Relaxed point defects in Cs2K2TeO5 (P42/mnm)

Each is one defect in a periodic cell, named by the atoms that it adds and removes. Nearby atoms may have rearranged, and its site needn't be the most stable one. Unless it was free, the lattice is the bulk crystal's, which may come from another functional.

One interstitial C atom (CCs16K16O40Te8), relaxed in r2SCAN with the lattice free:
81
Lattice="-9.3018 -9.255 0.0684 -9.2432 9.1968 -0.1143 -0.1114 -27.5847 -9.3861" pbc="T T T"
Te -6.499 -30.505 -9.358
O -14.149 -29.735 -9.368
O -4.768 -29.726 -9.355
O -7.879 -29.233 -9.372
O -10.806 -26.012 -9.424
O -13.923 -25.513 -9.437
O -4.689 -25.495 -9.415
Te -12.192 -24.746 -9.436
O -7.207 -23.062 -9.426
O -11.556 -22.957 -9.439
Te -6.573 -21.27 -9.426
O -7.962 -20.01 -9.409
O -7.152 -32.288 -9.331
O -11.585 -32.194 -9.348
Cs -10.963 -29.074 -9.349
O -15.639 -21.401 -7.55
O -12.308 -24.627 -7.507
O -3.073 -24.595 -7.502
O -6.429 -21.402 -7.509
K -3.627 -21.813 -7.365
K -15.116 -24.201 -7.343
K -5.857 -24.181 -7.335
K -12.89 -21.809 -7.329
Cs -14.135 -18.391 -7.152
Cs -9.32 -13.687 -7.196
Cs -9.272 -23.147 -7.094
Cs -4.721 -18.398 -7.021
K -10.327 -16.995 -6.941
K -17.492 -19.61 -6.761
K -10.528 -26.477 -6.66
O -11.185 -19.561 -6.739
K -8.193 -19.562 -6.67
O -1.752 -20.041 -6.567
O -7.625 -16.787 -6.602
O -7.687 -26.022 -6.52
C -11.345 -19.394 -5.486
O -11.74 -18.32 -4.966
O -12.455 -12.256 -4.752
Te -11.117 -10.948 -4.756
O -6.894 -9.273 -4.777
O -11.803 -9.181 -4.771
Te -7.517 -7.49 -4.767
O -9.26 -6.759 -4.763
O -9.043 -20.928 -4.666
O -6.782 -18.424 -4.665
Te -7.542 -16.694 -4.67
O -9.302 -15.976 -4.69
O -15.412 -15.504 -4.705
Cs -12.372 -15.253 -4.716
Cs -3.22 -15.302 -4.661
Cs -15.497 -12.445 -4.734
Cs -6.404 -12.417 -4.712
O -9.376 -11.684 -4.744
O -6.208 -15.387 -4.645
O -3.688 -11.997 -4.494
Te -1.67 -11.893 -4.325
O -16.943 -7.624 -2.86
O -11.018 -10.826 -2.831
O -7.614 -7.602 -2.837
O -10.865 -1.8 -2.762
K -8.06 -1.2 -2.758
K -8.201 -10.4 -2.652
K -1.165 -8.128 -2.713
K -10.453 -8.045 -2.717
Cs -4.645 -9.458 -2.627
Cs -13.928 -9.261 -2.414
Cs -9.317 -13.895 -2.239
K -15.095 -5.832 -2.053
Cs -9.14 -4.811 -2.118
K -3.504 -3.461 -2.065
K -5.705 -5.863 -2.043
K -12.907 -3.534 -1.954
O -12.298 -6.265 -1.891
O -2.926 -6.26 -1.869
O -6.265 -3.054 -1.889
O -15.679 -3.04 -1.892
Cs -1.588 -1.465 -0.09
Cs -16.822 1.326 -0.066
O -10.738 -7.615 -0.003
Te -12.15 -6.381 0.026
Cs -7.704 1.422 -0.046
